Relaxed structures: Pbam Ru5Si3(010) on Fm-3m Au(111)

3 cells of Ru5Si3(010) on 8 of Au(111), with [100] along [1-21]; the film is strained by −3.5% and −3.7% in the plane and +4.5% along its normal. The learned potential PET-MAD placed the film on the substrate, for up to three pairs of terminations. DFT then relaxed up to 6 Å on each side of the interface, with the rest of the substrate held and the rest of the film rigid, and the same atoms of each slab alone.

The interface (40 Au, 45 Ru and 27 Si atoms), relaxed in r2SCAN+rVV10:
112
Lattice="0 5.0357 0 -11.6294 0 0 0 0 40.32" pbc="T T F"
Au -11.628 1.676 7.421
Au -8.721 1.676 7.421
Au -5.813 1.676 7.421
Au -2.906 1.676 7.421
Au -10.174 4.194 7.421
Au -7.267 4.194 7.421
Au -4.359 4.194 7.421
Au -1.452 4.194 7.421
Au -10.176 2.514 9.849
Au -7.268 2.514 9.849
Au -4.361 2.514 9.849
Au -1.454 2.514 9.849
Au -8.722 5.032 9.849
Au -5.814 5.032 9.849
Au -2.907 5.032 9.849
Au 0 5.032 9.849
Au -10.176 0.839 12.22
Au -7.268 0.839 12.22
Au -4.361 0.839 12.22
Au -1.454 0.839 12.22
Au -8.722 3.357 12.22
Au -5.815 3.357 12.22
Au -2.907 3.357 12.22
Au 0 3.357 12.22
Au -11.612 1.656 14.582
Au -8.687 1.679 14.584
Au -5.841 1.678 14.586
Au -2.91 1.659 14.578
Au -7.261 4.143 14.553
Au -10.213 4.193 14.587
Au -4.314 4.2 14.585
Au -1.449 4.25 14.646
Au -1.445 2.528 16.831
Au -8.644 5 16.844
Au -10.16 2.501 16.9
Au -4.351 2.513 16.884
Au -5.872 5.002 16.855
Au -11.511 0.008 17.244
Au -2.997 0.026 17.263
Au -7.242 2.479 17.549
Si -9.256 3.677 18.988
Si -5.191 3.686 18.992
Si -1.423 3.715 19.005
Ru -9.167 1.243 19.196
Ru -5.292 1.25 19.195
Ru -1.412 1.253 19.23
Ru -7.226 4.382 19.931
Ru -11.125 4.55 20.059
Ru -3.332 4.568 20.072
Si -11.087 1.874 20.522
Si -3.368 1.897 20.51
Si -7.229 1.705 20.556
Ru -9.155 2.966 21.363
Ru -5.3 2.967 21.364
Ru -1.412 2.973 21.355
Ru -9.153 0.41 21.799
Ru -5.306 0.413 21.8
Ru -1.41 0.425 21.846
Si -7.228 4.327 22.595
Si -11.099 4.353 22.666
Si -3.355 4.354 22.669
Ru -11.1 1.983 22.986
Ru -7.228 1.981 22.998
Ru -3.354 1.98 22.981
Si -9.166 1.161 24.112
Si -5.287 1.163 24.113
Si -1.413 1.175 24.129
Ru -9.161 3.68 24.12
Ru -5.294 3.68 24.12
Ru -1.413 3.679 24.128
Ru -11.104 0.354 25.212
Ru -7.227 0.354 25.212
Ru -3.35 0.354 25.212
Si -11.104 3.018 25.513
Si -7.228 3.018 25.513
Si -3.351 3.018 25.513
Ru -9.166 1.935 26.399
Ru -5.29 1.935 26.399
Ru -1.413 1.935 26.399
Ru -9.166 4.452 26.882
Ru -5.289 4.452 26.882
Ru -1.413 4.452 26.882
Si -11.103 0.499 27.771
Si -7.227 0.499 27.771
Si -3.35 0.499 27.771
Ru -11.103 2.869 28.061
Ru -7.227 2.869 28.061
Ru -3.35 2.869 28.061
Ru -9.165 1.164 29.204
Ru -5.288 1.164 29.204
Ru -1.412 1.164 29.204
Si -9.165 3.693 29.154
Si -5.288 3.693 29.154
Si -1.412 3.693 29.154
Ru -11.103 4.538 30.285
Ru -7.226 4.538 30.285
Ru -3.35 4.538 30.285
Si -11.102 1.937 30.463
Si -7.225 1.937 30.463
Si -3.349 1.937 30.463
Ru -9.166 2.984 31.449
Ru -5.289 2.984 31.449
Ru -1.413 2.984 31.449
Ru -9.16 0.457 31.961
Ru -5.284 0.457 31.961
Ru -1.407 0.457 31.961
Si -11.101 4.086 32.703
Si -7.225 4.086 32.703
Si -3.348 4.086 32.703
Ru -11.101 1.695 32.873
Ru -7.225 1.695 32.873
Ru -3.348 1.695 32.873

The strained slab of Pbam Ru5Si3(010) alone (45 Ru and 27 Si atoms), relaxed in r2SCAN+rVV10:
72
Lattice="0 5.0357 0 -11.6294 0 0 0 0 26.88" pbc="T T F"
Si -9.162 3.669 6.538
Si -5.285 3.669 6.538
Si -1.409 3.669 6.538
Ru -9.162 1.235 6.694
Ru -5.285 1.235 6.694
Ru -1.409 1.235 6.694
Ru -11.1 4.465 7.534
Ru -7.223 4.465 7.534
Ru -3.347 4.465 7.534
Si -11.1 1.8 7.994
Si -7.223 1.8 7.994
Si -3.347 1.8 7.994
Ru -9.162 2.931 8.869
Ru -5.285 2.931 8.869
Ru -1.409 2.931 8.869
Ru -9.162 0.389 9.307
Ru -5.285 0.389 9.307
Ru -1.409 0.389 9.307
Si -11.1 4.331 10.144
Si -7.223 4.331 10.144
Si -3.347 4.331 10.144
Ru -11.1 1.964 10.478
Ru -7.223 1.964 10.478
Ru -3.347 1.964 10.478
Si -9.161 1.154 11.607
Si -5.285 1.154 11.607
Si -1.408 1.154 11.607
Ru -9.162 3.67 11.607
Ru -5.285 3.67 11.607
Ru -1.409 3.67 11.607
Ru -11.1 0.344 12.703
Ru -7.223 0.344 12.703
Ru -3.347 0.344 12.703
Si -11.1 3.008 13.004
Si -7.224 3.008 13.004
Si -3.347 3.008 13.004
Ru -9.162 1.925 13.89
Ru -5.286 1.925 13.89
Ru -1.409 1.925 13.89
Ru -9.162 4.442 14.373
Ru -5.285 4.442 14.373
Ru -1.409 4.442 14.373
Si -11.1 0.489 15.262
Si -7.223 0.489 15.262
Si -3.346 0.489 15.262
Ru -11.099 2.859 15.552
Ru -7.223 2.859 15.552
Ru -3.346 2.859 15.552
Si -9.161 3.683 16.645
Si -5.284 3.683 16.645
Si -1.408 3.683 16.645
Ru -9.161 1.154 16.695
Ru -5.284 1.154 16.695
Ru -1.408 1.154 16.695
Ru -11.099 4.528 17.776
Ru -7.222 4.528 17.776
Ru -3.346 4.528 17.776
Si -11.098 1.927 17.954
Si -7.221 1.927 17.954
Si -3.345 1.927 17.954
Ru -9.162 2.974 18.94
Ru -5.285 2.974 18.94
Ru -1.409 2.974 18.94
Ru -9.156 0.447 19.452
Ru -5.28 0.447 19.452
Ru -1.403 0.447 19.452
Si -11.097 4.076 20.194
Si -7.221 4.076 20.194
Si -3.344 4.076 20.194
Ru -11.097 1.685 20.364
Ru -7.221 1.685 20.364
Ru -3.344 1.685 20.364

The interface (40 Au, 45 Ru and 27 Si atoms), relaxed in r2SCAN+rVV10:
112
Lattice="0 5.0357 0 -11.6294 0 0 0 0 40.32" pbc="T T F"
Au -11.628 1.676 7.379
Au -8.721 1.676 7.379
Au -5.813 1.676 7.379
Au -2.906 1.676 7.379
Au -10.174 4.194 7.379
Au -7.267 4.194 7.379
Au -4.359 4.194 7.379
Au -1.452 4.194 7.379
Au -10.176 2.514 9.807
Au -7.268 2.514 9.807
Au -4.361 2.514 9.807
Au -1.454 2.514 9.807
Au -8.722 5.032 9.807
Au -5.814 5.032 9.807
Au -2.907 5.032 9.807
Au 0 5.032 9.807
Au -10.176 0.839 12.178
Au -7.268 0.839 12.178
Au -4.361 0.839 12.178
Au -1.454 0.839 12.178
Au -8.722 3.357 12.178
Au -5.815 3.357 12.178
Au -2.907 3.357 12.178
Au 0 3.357 12.178
Au -2.907 1.595 14.47
Au -11.583 1.686 14.535
Au -5.859 1.685 14.536
Au -8.721 1.758 14.588
Au -10.168 4.211 14.559
Au -7.274 4.211 14.559
Au -4.337 4.177 14.556
Au -1.476 4.178 14.556
Au -4.268 2.365 16.776
Au -1.544 2.368 16.775
Au -5.8 0.02 16.864
Au -0.011 0.024 16.864
Au -8.721 0.2 16.861
Au -10.298 2.603 17.117
Au -7.142 2.599 17.117
Au -2.905 4.843 17.429
Ru -4.982 3.64 19.025
Ru -0.824 3.64 19.023
Ru -8.718 3.728 19.055
Si -5.002 0.995 19.161
Si -0.804 0.995 19.162
Si -8.718 1.041 19.282
Ru -2.903 2.205 19.436
Ru -10.568 2.4 20.022
Ru -6.869 2.4 20.022
Ru -2.903 4.75 20.36
Ru -10.638 4.93 20.576
Ru -6.798 4.93 20.576
Ru -4.748 1.567 21.499
Ru -1.058 1.567 21.5
Si -8.718 3.944 21.621
Si -4.808 3.993 21.57
Si -0.999 3.993 21.57
Ru -8.718 1.527 21.753
Si -2.903 0.679 22.707
Si -10.714 0.716 22.8
Si -6.721 0.716 22.8
Ru -10.715 3.161 22.79
Ru -6.721 3.161 22.79
Ru -2.903 3.182 22.889
Ru -8.718 4.897 23.904
Ru -4.816 4.968 23.868
Ru -0.99 4.967 23.868
Si -8.718 2.529 24.233
Si -4.843 2.601 24.32
Si -0.963 2.6 24.32
Ru -10.656 1.462 25.098
Ru -6.78 1.462 25.098
Ru -2.903 1.462 25.098
Ru -10.656 3.979 25.581
Ru -6.78 3.979 25.581
Ru -2.903 3.979 25.581
Si -8.717 0.026 26.469
Si -4.841 0.026 26.469
Si -0.964 0.026 26.469
Ru -8.718 2.399 26.766
Ru -4.841 2.399 26.766
Ru -0.965 2.399 26.766
Ru -10.656 0.699 27.888
Ru -6.779 0.699 27.888
Ru -2.903 0.699 27.888
Si -10.655 3.213 27.863
Si -6.779 3.213 27.863
Si -2.902 3.213 27.863
Ru -8.717 4.014 28.989
Ru -4.84 4.014 28.989
Ru -0.964 4.014 28.989
Si -8.717 1.331 29.357
Si -4.84 1.331 29.357
Si -0.964 1.331 29.357
Ru -10.656 2.463 30.166
Ru -6.779 2.463 30.166
Ru -2.903 2.463 30.166
Ru -10.655 4.997 30.609
Ru -6.779 4.997 30.609
Ru -2.902 4.997 30.609
Si -8.715 3.84 31.482
Si -4.839 3.84 31.482
Si -0.962 3.84 31.482
Ru -8.715 1.46 31.936
Ru -4.839 1.46 31.936
Ru -0.962 1.46 31.936
Ru -10.653 3.319 32.803
Ru -6.777 3.319 32.803
Ru -2.9 3.319 32.803
Si -10.655 0.701 32.957
Si -6.778 0.701 32.957
Si -2.902 0.701 32.957

The strained slab of Pbam Ru5Si3(010) alone (45 Ru and 27 Si atoms), relaxed in r2SCAN+rVV10:
72
Lattice="0 5.0357 0 -11.6294 0 0 0 0 26.88" pbc="T T F"
Ru -8.718 3.645 6.523
Ru -4.842 3.645 6.523
Ru -0.965 3.645 6.523
Si -8.718 1.033 6.639
Si -4.842 1.033 6.639
Si -0.965 1.033 6.639
Ru -10.657 2.384 7.452
Ru -6.78 2.384 7.452
Ru -2.904 2.384 7.452
Ru -10.656 4.941 7.9
Ru -6.78 4.941 7.9
Ru -2.904 4.941 7.9
Si -8.718 3.982 8.95
Si -4.842 3.982 8.95
Si -0.965 3.982 8.95
Ru -8.718 1.524 9.094
Ru -4.842 1.524 9.094
Ru -0.965 1.524 9.094
Si -10.656 0.655 10.213
Si -6.78 0.655 10.213
Si -2.904 0.655 10.213
Ru -10.656 3.159 10.159
Ru -6.78 3.159 10.159
Ru -2.904 3.159 10.159
Ru -8.718 4.886 11.31
Ru -4.842 4.886 11.31
Ru -0.965 4.886 11.31
Si -8.718 2.529 11.676
Si -4.842 2.529 11.676
Si -0.965 2.529 11.676
Ru -10.657 1.428 12.501
Ru -6.78 1.428 12.501
Ru -2.904 1.428 12.501
Ru -10.656 3.945 12.984
Ru -6.78 3.945 12.984
Ru -2.904 3.945 12.984
Si -8.717 5.028 13.873
Si -4.841 5.028 13.873
Si -0.965 5.028 13.873
Ru -8.718 2.365 14.17
Ru -4.841 2.365 14.17
Ru -0.965 2.365 14.17
Ru -10.656 0.665 15.291
Ru -6.78 0.665 15.291
Ru -2.903 0.665 15.291
Si -10.655 3.179 15.267
Si -6.779 3.179 15.267
Si -2.902 3.179 15.267
Ru -8.717 3.98 16.392
Ru -4.841 3.98 16.392
Ru -0.964 3.98 16.392
Si -8.717 1.297 16.761
Si -4.84 1.297 16.761
Si -0.964 1.297 16.761
Ru -10.656 2.429 17.569
Ru -6.78 2.429 17.569
Ru -2.903 2.429 17.569
Ru -10.655 4.963 18.012
Ru -6.779 4.963 18.012
Ru -2.902 4.963 18.012
Si -8.715 3.807 18.885
Si -4.839 3.807 18.885
Si -0.962 3.807 18.885
Ru -8.716 1.426 19.339
Ru -4.839 1.426 19.339
Ru -0.963 1.426 19.339
Ru -10.654 3.285 20.206
Ru -6.777 3.285 20.206
Ru -2.901 3.285 20.206
Si -10.655 0.668 20.36
Si -6.779 0.668 20.36
Si -2.902 0.668 20.36

The interface (40 Au, 45 Ru and 27 Si atoms), relaxed in r2SCAN+rVV10:
112
Lattice="0 5.0357 0 -11.6294 0 0 0 0 40.32" pbc="T T F"
Au -11.628 1.676 7.411
Au -8.721 1.676 7.411
Au -5.813 1.676 7.411
Au -2.906 1.676 7.411
Au -10.174 4.194 7.411
Au -7.267 4.194 7.411
Au -4.359 4.194 7.411
Au -1.452 4.194 7.411
Au -10.176 2.514 9.839
Au -7.268 2.514 9.839
Au -4.361 2.514 9.839
Au -1.454 2.514 9.839
Au -8.722 5.032 9.839
Au -5.814 5.032 9.839
Au -2.907 5.032 9.839
Au 0 5.032 9.839
Au -10.176 0.839 12.21
Au -7.268 0.839 12.21
Au -4.361 0.839 12.21
Au -1.454 0.839 12.21
Au -8.722 3.357 12.21
Au -5.815 3.357 12.21
Au -2.907 3.357 12.21
Au 0 3.357 12.21
Au -11.62 1.654 14.52
Au -8.724 1.655 14.521
Au -5.787 1.697 14.55
Au -2.929 1.695 14.55
Au -7.32 4.214 14.595
Au -4.358 4.187 14.553
Au -1.395 4.212 14.595
Au -10.173 4.237 14.783
Au -10.171 2.244 16.845
Au -7.32 2.412 16.833
Au -1.388 2.406 16.831
Au -5.772 0.064 16.867
Au -2.936 0.06 16.869
Au -4.352 2.634 17.121
Au -8.584 4.835 17.341
Au -0.121 4.828 17.347
Si -10.161 1.043 19.064
Si -6.247 1.054 19.108
Si -2.441 1.055 19.106
Ru -6.268 3.522 19.102
Ru -2.422 3.523 19.102
Ru -10.16 3.535 19.218
Si -8.192 2.644 20.219
Si -0.498 2.644 20.22
Si -4.345 2.68 20.201
Ru -8.202 0.144 20.273
Ru -0.488 0.143 20.273
Ru -4.344 0.16 20.393
Ru -10.159 1.837 21.383
Ru -6.278 1.869 21.407
Ru -2.411 1.868 21.406
Si -10.159 4.494 21.714
Si -6.287 4.491 21.706
Si -2.402 4.491 21.708
Ru -8.229 3.42 22.565
Ru -4.345 3.412 22.585
Ru -0.461 3.42 22.566
Ru -8.224 0.911 23.016
Ru -4.345 0.906 23.031
Ru -0.466 0.911 23.016
Si -6.282 1.932 23.978
Si -2.408 1.933 23.978
Si -10.159 1.952 23.957
Ru -10.159 4.347 24.228
Ru -6.285 4.338 24.219
Ru -2.404 4.338 24.22
Si -8.221 0.131 25.316
Si -4.344 0.131 25.316
Si -0.468 0.131 25.316
Ru -8.221 2.65 25.314
Ru -4.345 2.65 25.314
Ru -0.468 2.65 25.314
Ru -10.159 0.931 26.44
Ru -6.283 0.931 26.44
Ru -2.406 0.931 26.44
Si -10.16 3.303 26.742
Si -6.283 3.303 26.742
Si -2.407 3.303 26.742
Ru -8.222 4.386 27.628
Ru -4.345 4.386 27.628
Ru -0.469 4.386 27.628
Ru -8.222 1.883 28.113
Ru -4.345 1.883 28.113
Ru -0.469 1.883 28.113
Si -10.159 0.737 28.906
Si -6.282 0.737 28.906
Si -2.406 0.737 28.906
Ru -10.159 3.424 29.368
Ru -6.283 3.424 29.368
Ru -2.406 3.424 29.368
Ru -8.22 0.192 30.359
Ru -4.344 0.192 30.359
Ru -0.467 0.192 30.359
Si -8.221 2.66 30.421
Si -4.344 2.66 30.421
Si -0.468 2.66 30.421
Ru -10.159 1.756 31.73
Ru -6.283 1.756 31.73
Ru -2.406 1.756 31.73
Si -10.159 4.358 31.707
Si -6.283 4.358 31.707
Si -2.406 4.358 31.707
Ru -8.222 3.373 32.701
Ru -4.346 3.373 32.701
Ru -0.469 3.373 32.701
Ru -8.222 0.793 32.914
Ru -4.345 0.793 32.914
Ru -0.469 0.793 32.914

The strained slab of Pbam Ru5Si3(010) alone (45 Ru and 27 Si atoms), relaxed in r2SCAN+rVV10:
72
Lattice="0 5.0357 0 -11.6294 0 0 0 0 26.88" pbc="T T F"
Si -10.158 1.083 6.545
Si -6.281 1.083 6.545
Si -2.405 1.083 6.545
Ru -10.158 3.576 6.606
Ru -6.281 3.576 6.606
Ru -2.405 3.576 6.606
Si -8.219 2.666 7.601
Si -4.343 2.666 7.601
Si -0.466 2.666 7.601
Ru -8.219 0.165 7.753
Ru -4.343 0.165 7.753
Ru -0.466 0.165 7.753
Ru -10.158 1.875 8.834
Ru -6.281 1.875 8.834
Ru -2.405 1.875 8.834
Si -10.157 4.494 9.1
Si -6.281 4.494 9.1
Si -2.405 4.494 9.1
Ru -8.219 3.436 9.974
Ru -4.343 3.436 9.974
Ru -0.466 3.436 9.973
Ru -8.219 0.932 10.44
Ru -4.343 0.932 10.44
Ru -0.466 0.932 10.44
Si -10.158 1.943 11.419
Si -6.281 1.943 11.419
Si -2.405 1.943 11.419
Ru -10.157 4.356 11.631
Ru -6.281 4.356 11.631
Ru -2.405 4.356 11.631
Si -8.219 0.145 12.737
Si -4.343 0.145 12.737
Si -0.466 0.145 12.737
Ru -8.22 2.664 12.735
Ru -4.343 2.664 12.735
Ru -0.467 2.664 12.735
Ru -10.157 0.946 13.861
Ru -6.281 0.946 13.861
Ru -2.404 0.946 13.861
Si -10.158 3.317 14.162
Si -6.282 3.317 14.162
Si -2.405 3.317 14.162
Ru -8.22 4.401 15.049
Ru -4.343 4.401 15.049
Ru -0.467 4.401 15.049
Ru -8.22 1.897 15.534
Ru -4.344 1.897 15.534
Ru -0.467 1.897 15.534
Si -10.157 0.751 16.326
Si -6.281 0.751 16.326
Si -2.404 0.751 16.326
Ru -10.157 3.438 16.789
Ru -6.281 3.438 16.789
Ru -2.404 3.438 16.789
Ru -8.218 0.206 17.78
Ru -4.342 0.206 17.78
Ru -0.465 0.206 17.78
Si -8.219 2.674 17.841
Si -4.343 2.674 17.841
Si -0.466 2.674 17.841
Si -10.157 4.372 19.128
Si -6.281 4.372 19.128
Si -2.405 4.372 19.128
Ru -10.157 1.77 19.15
Ru -6.281 1.77 19.15
Ru -2.404 1.77 19.15
Ru -8.22 3.387 20.121
Ru -4.344 3.387 20.121
Ru -0.467 3.387 20.121
Ru -8.22 0.807 20.334
Ru -4.343 0.807 20.334
Ru -0.467 0.807 20.334
